Relaxed structures from a DFT study of the gas-phase reaction Mo(cyclo[CH2CHCHCHCHCHCH])(CO)2 + HOSiH2OSiH2OH → MoH(cyclo[CH2CHCHCHCHCHCH])(OSiH2OSiH2OH)(CO)2; second reactant: a molecular model of a pair of neighbouring silanols, surface modeled: silica

They can include metastable forms and fragments. Learned potentials proposed many of the starting structures.

A free molecule (9 C, 8 H, 1 Mo and 2 O atoms, singlet), relaxed in ωB97X-D3(BJ):
20
pbc="F F F"
Mo -0.204 0.737 -0.73
C -0.383 0.872 1.536
H -0.468 1.769 2.156
C -1.616 0.366 1.046
H -2.506 0.925 1.346
C -1.83 -0.692 0.095
H -2.838 -0.708 -0.338
C -0.892 -1.547 -0.472
H -1.244 -2.206 -1.269
C 0.447 -1.849 0.178
H 0.307 -2.323 1.168
H 0.994 -2.563 -0.452
C 1.253 -0.563 0.276
H 2.307 -0.625 -0.01
C 0.939 0.49 1.17
H 1.736 1.168 1.487
C 0.419 2.591 -0.885
O 0.762 3.691 -0.976
C 1.019 0.365 -2.26
O 1.799 0.101 -3.064

A free molecule (9 C, 14 H, 1 Mo, 5 O and 2 Si atoms, singlet), relaxed in ωB97X-D3(BJ):
31
pbc="F F F"
Mo -0.623 0.218 -0.847
C 0.113 -1.583 0.483
H 1.127 -1.728 0.863
C -0.706 -0.724 1.299
H -0.199 -0.341 2.188
C -1.976 -0.184 1.045
H -2.298 0.607 1.728
C -2.695 -0.398 -0.148
H -3.568 0.242 -0.3
C -2.672 -1.727 -0.882
H -3.442 -1.712 -1.664
H -2.886 -2.578 -0.213
C -1.308 -1.842 -1.539
H -1.282 -2.137 -2.591
C -0.139 -2.1 -0.796
H 0.723 -2.548 -1.3
C 0.438 0.433 -2.574
O 1.01 0.557 -3.549
C -1.267 2.136 -0.967
O -1.658 3.202 -1.061
H -1.707 0.418 -2.142
O 1.119 1.102 -0.08
Si 1.301 2.17 1.112
H 0.093 2.225 1.989
H 1.57 3.538 0.594
O 2.572 1.72 2.056
Si 3.716 0.56 1.858
H 5.001 1.213 1.501
H 3.877 -0.196 3.124
O 3.231 -0.482 0.681
H 2.536 -0.06 0.133

The reactants' complex (9 C, 14 H, 1 Mo, 5 O and 2 Si atoms, singlet), relaxed in ωB97X-D3(BJ):
31
pbc="F F F"
Mo 0.739 0.531 0.043
C -0.2 1.834 1.728
H -0.819 2.726 1.608
C -0.887 0.6 1.679
H -1.964 0.664 1.508
C -0.337 -0.72 1.649
H -1.044 -1.513 1.392
C 1.025 -1.028 1.726
H 1.283 -2.061 1.476
C 2.041 -0.244 2.534
H 1.742 -0.164 3.595
H 2.999 -0.78 2.508
C 2.228 1.123 1.916
H 3.249 1.484 1.766
C 1.22 2.057 1.789
H 1.524 3.078 1.536
C 1.202 2 -1.257
O 1.448 2.803 -2.036
C 2.119 -0.551 -0.871
O 2.925 -1.213 -1.357
O -3.298 -1.62 -3.394
H -2.415 -1.586 -3.788
Si -3.376 -0.869 -1.939
H -3.329 0.611 -2.1
H -4.649 -1.277 -1.305
O -2.134 -1.306 -0.961
Si -0.512 -1.173 -1.273
H 0.008 -2.519 -0.896
H -0.572 0.614 -1.053
O -0.415 -1.079 -2.941
H 0.2 -0.423 -3.282
